Relaxed surfaces of GdAl3In12F24 (Fmmm)

Miller indices refer to the conventional cell with roughly a = 11.5 Å, b = 14.5 Å, c = 18.3 Å. A slab's termination, or an adsorbate's site, needn't be the most stable one. Unless it was free, the lattice is the bulk crystal's, which may come from another functional.

A (012) slab (9 Al, 72 F, 3 Gd and 36 In atoms, net moment 21 μB), relaxed in r2SCAN with the first 52 atoms held:
120
Lattice="11.4894 0 0 -5.7447 17.1931 0 0 0 28.8974" pbc="T T F"
F 0 15.029 12.008
F -1.498 9.418 12.234
F 1.498 9.418 12.234
F 4.247 9.42 12.238
F 7.242 9.42 12.238
F -4.027 17.154 12.782
F 4.027 17.154 12.782
F -1.328 17.027 12.862
F 1.328 17.027 12.862
In 0 11.523 13.04
F -2.872 11.416 13.089
F 2.872 11.416 13.089
In 5.745 11.326 13.164
In 5.745 7.336 13.433
Al 0 15.988 13.521
Gd 5.745 15.988 13.521
In 0 7.447 13.608
In 0 3.457 13.877
In 5.745 3.26 14.002
F 2.872 3.367 13.953
F 8.617 3.367 13.953
F -1.328 14.949 14.179
F 1.328 14.949 14.179
F -4.027 14.822 14.26
F 4.027 14.822 14.26
F -1.498 5.363 14.804
F 1.498 5.363 14.804
F 4.247 5.365 14.808
F 7.242 5.365 14.808
F 0 16.947 15.033
In -2.586 17.02 15.149
In 2.586 17.02 15.149
F 5.745 17.17 15.386
Al 2.872 4.325 15.464
Al 8.617 4.325 15.464
F 0 8.673 15.543
In -2.872 12.922 15.464
In 2.872 12.922 15.464
In 3.159 8.823 15.779
In 8.331 8.823 15.779
F 5.745 8.896 15.895
F 1.498 3.287 16.125
F 4.247 3.285 16.121
F 7.242 3.285 16.121
F 9.992 3.287 16.125
F 4.417 10.894 16.75
F 7.072 10.894 16.75
F -1.717 11.021 16.669
F 1.717 11.021 16.669
In 5.745 5.39 16.927
F 2.872 5.283 16.976
F 8.617 5.283 16.976
In 9.439 5.292 7.747
In 2.129 2.892 8.399
F 0.996 5.047 8.408
In 2.137 7.36 8.354
F 4.174 3.821 8.843
F 7.466 5.429 8.929
F 4.213 6.766 9.169
F -1.112 4.01 9.481
F -0.845 6.471 9.581
In -0.04 10.026 9.736
In 5.415 9.051 9.772
In 5.69 13.156 9.929
Gd 5.537 5.099 9.977
Al 0.232 5.055 10.096
F 2.934 9.453 10.095
F -2.834 9.374 10.153
F 1.325 3.672 10.45
F 1.55 6.309 10.476
F -1.543 11.509 10.9
F 1.495 11.484 10.908
F 7.274 11.58 10.939
F 4.212 11.569 10.957
F 6.079 7.021 11.07
F 6.794 3.814 11.285
In 8.92 7.18 11.325
In 8.808 2.636 11.58
Al -2.907 10.472 11.572
Al 2.858 10.46 11.591
F 4.168 4.955 11.709
F -0.363 5.08 11.761
In 2.564 15.221 11.815
In 3.075 1.737 11.932
F 5.799 14.444 11.86
In -2.474 14.42 12.019
In 2.8 6.607 12.426
F 2.476 15.219 16.909
In 0.397 5.45 17.117
In -0.159 13.991 17.054
In 5.65 14.046 17.051
In 6.046 1.304 17.223
In -0.147 1.474 17.174
F -2.3 15.411 17.199
Gd -0.041 9.865 17.441
Al 5.82 9.88 17.429
F -1.548 8.284 18.005
F 7.129 8.693 17.978
F -3.504 13.327 17.993
F 4.5 8.845 18.118
F 1.78 8.797 18.158
F -4.64 15.59 18.353
F 0.803 16.11 18.621
F 3.347 16.964 18.588
Al 2.488 15.387 18.693
F 1.679 13.74 18.808
F 4.169 14.587 18.798
Al -3.016 14.938 18.803
F 5.806 10.86 18.935
In 8.429 6.878 18.954
In 3.205 10.516 19.017
F -0.023 11.248 19.179
F -1.324 14.174 19.174
F -2.424 16.41 19.591
In -3.44 11.768 19.758
F -3.628 14.16 20.285
In 4.888 16.337 20.359
F 2.56 15.504 20.467
In 1.064 12.521 20.692
In -0.489 15.866 20.73
